Relaxed point defects in SiSnGe2 (Pc)

Each is one defect in a periodic cell, named by the atoms that it adds and removes. Nearby atoms may have rearranged, and its site needn't be the most stable one. Unless it was free, the lattice is the bulk crystal's, which may come from another functional.

One Sn vacancy (Ge80Si40Sn39), relaxed in r2SCAN:
159
Lattice="0.4535 8.2442 -7.0879 0.4535 -8.2442 -7.0879 -33.7265 0 -0.0003" pbc="T T T"
Ge -6.632 0.871 -13.381
Ge -20.151 -0.87 -13.149
Si -12.692 -1.032 -12.699
Ge -10.281 -1.178 -12.612
Si -26.194 1.069 -12.452
Ge -23.791 1.197 -12.374
Sn -2.594 -1.06 -12.008
Ge 0.054 -0.924 -11.953
Sn -16.127 1.042 -11.754
Sn -29.605 -1.053 -11.565
Ge -13.501 0.893 -11.491
Ge -27.214 2.992 -11.434
Ge -26.995 -0.862 -11.249
Sn -6.021 -3.109 -11.042
Si -6.042 1.01 -11.048
Ge -3.633 1.138 -10.956
Ge -3.391 -3.259 -10.763
Si -19.565 -1.013 -10.81
Sn -19.569 3.11 -10.806
Ge -17.155 -1.158 -10.723
Sn -33.039 -3.12 -10.592
Si -33.026 0.995 -10.633
Ge -30.62 1.146 -10.478
Ge -16.94 3.241 -10.543
Ge -30.424 -3.239 -10.272
Sn -9.481 -1.04 -10.103
Si -9.473 3.081 -10.095
Ge -7.059 2.935 -10.003
Si -22.994 -3.063 -9.863
Sn -22.996 1.055 -9.862
Ge -20.586 -2.933 -9.773
Ge -6.856 -0.912 -9.843
Ge -20.373 0.908 -9.599
Sn -12.915 -3.092 -9.155
Si -12.919 1.031 -9.155
Sn -12.915 5.153 -9.152
Ge -10.508 1.161 -9.067
Sn -26.432 -5.124 -8.909
Ge -10.288 -3.238 -8.889
Si -26.435 -1.006 -8.902
Sn -26.436 3.116 -8.917
Ge -10.287 5.005 -8.887
Ge -24.024 -1.144 -8.831
Ge -23.811 -4.981 -8.654
Ge -23.813 3.252 -8.654
Sn -2.816 1.005 -8.453
Si -2.842 -3.123 -8.41
Ge -0.166 0.862 -8.387
Si -2.828 5.125 -8.423
Si -16.356 -5.142 -8.207
Ge -0.431 -2.987 -8.205
Sn -16.356 -1.021 -8.21
Si -16.357 3.101 -8.208
Ge -0.408 5.265 -8.236
Ge -13.944 -5.288 -8.118
Ge -13.945 2.955 -8.12
Si -29.819 5.18 -8.131
Si -29.855 -3.047 -7.912
Ge -27.452 -2.929 -7.857
Ge -13.728 -0.891 -7.946
Sn -29.862 0.946 -7.908
Ge -27.431 5.33 -7.892
Ge -27.218 -7.33 -7.693
Ge -27.235 0.919 -7.689
Sn -6.256 -5.184 -7.497
Si -6.278 -1.046 -7.508
Sn -6.251 3.069 -7.49
Si -6.263 7.204 -7.51
Ge -3.876 -1.189 -7.416
Ge -3.852 7.064 -7.426
Si -19.807 -7.184 -7.259
Sn -19.793 -3.071 -7.261
Si -19.795 1.046 -7.262
Sn -19.803 5.168 -7.264
Ge -17.391 -7.057 -7.173
Ge -3.628 -5.061 -7.222
Ge -17.382 1.178 -7.173
Ge -3.623 3.198 -7.209
Sn -33.248 -5.197 -7.062
Si -33.22 -1.071 -7.095
Sn -33.237 3.073 -7.063
Si -33.24 7.193 -7.108
Ge -17.166 -3.219 -6.998
Ge -17.172 5.022 -7
Ge -30.822 7.068 -7.024
Ge -30.616 -5.064 -6.811
Ge -30.605 3.256 -6.831
Sn -9.708 -7.224 -6.556
Si -9.699 -3.103 -6.555
Ge -30.839 -1.206 -6.633
Sn -9.711 1.022 -6.558
Si -9.695 5.146 -6.553
Ge -7.285 -2.976 -6.468
Ge -7.278 5.276 -6.467
Si -23.267 -5.099 -6.31
Sn -23.241 -1.006 -6.314
Ge -7.088 0.873 -6.297
Si -23.242 3.105 -6.318
Sn -23.231 7.245 -6.338
Ge -20.843 -5.254 -6.222
Ge -20.828 2.963 -6.227
Ge -20.608 -0.875 -6.052
Sn -13.14 -5.152 -5.608
Si -13.143 -1.032 -5.611
Sn -13.14 3.093 -5.61
Ge -10.732 -1.179 -5.523
Sn -26.628 5.198 -5.384
Ge -10.512 -5.022 -5.343
Sn -26.792 -2.949 -5.304
Si -26.718 1.016 -5.331
Ge -24.283 1.178 -5.276
Ge -10.512 3.224 -5.345
Ge -24.115 -3.17 -5.095
Ge -24.014 5.046 -5.117
Si -3.055 -5.173 -4.873
Sn -3.071 -1.059 -4.912
Ge -0.433 -0.942 -4.875
Si -3.025 3.048 -4.867
Ge -0.638 -5.308 -4.664
Si -16.582 -3.082 -4.662
Sn -16.579 1.04 -4.664
Ge -0.588 2.886 -4.659
Si -16.584 5.161 -4.666
Ge -14.169 -2.952 -4.575
Ge -14.172 5.292 -4.578
Si -30.062 -5.154 -4.451
Si -30.035 3.093 -4.469
Ge -13.951 0.893 -4.402
Ge -27.644 3.013 -4.352
Ge -27.846 -0.779 -4.097
Sn -6.497 -3.106 -3.951
Si -6.508 1.011 -3.963
Ge -4.102 1.14 -3.875
Ge -3.877 -3.252 -3.675
Si -20.023 -1.011 -3.717
Ge -30.802 0.924 -3.666
Sn -20.018 3.11 -3.721
Ge -17.61 -1.157 -3.63
Si -33.321 0.927 -3.608
Sn -33.403 -3.102 -3.525
Ge -30.736 -3.03 -3.473
Ge -17.391 3.24 -3.455
Sn -9.939 -1.038 -3.011
Si -9.928 3.084 -3.01
Ge -7.515 2.939 -2.921
Si -23.47 -3.063 -2.777
Ge -7.317 -0.906 -2.751
Sn -23.454 1.064 -2.778
Ge -21.053 -2.934 -2.689
Ge -20.829 0.914 -2.508
Si -13.374 1.032 -2.065
Ge -10.962 1.164 -1.977
Si -26.913 -0.985 -1.861
Ge -24.494 -1.132 -1.771
Ge -0.559 0.861 -1.368
Sn -3.233 1.005 -1.397
Sn -16.818 -1.018 -1.118
Sn -30.268 1.007 -1.037
Ge -14.187 -0.891 -0.857
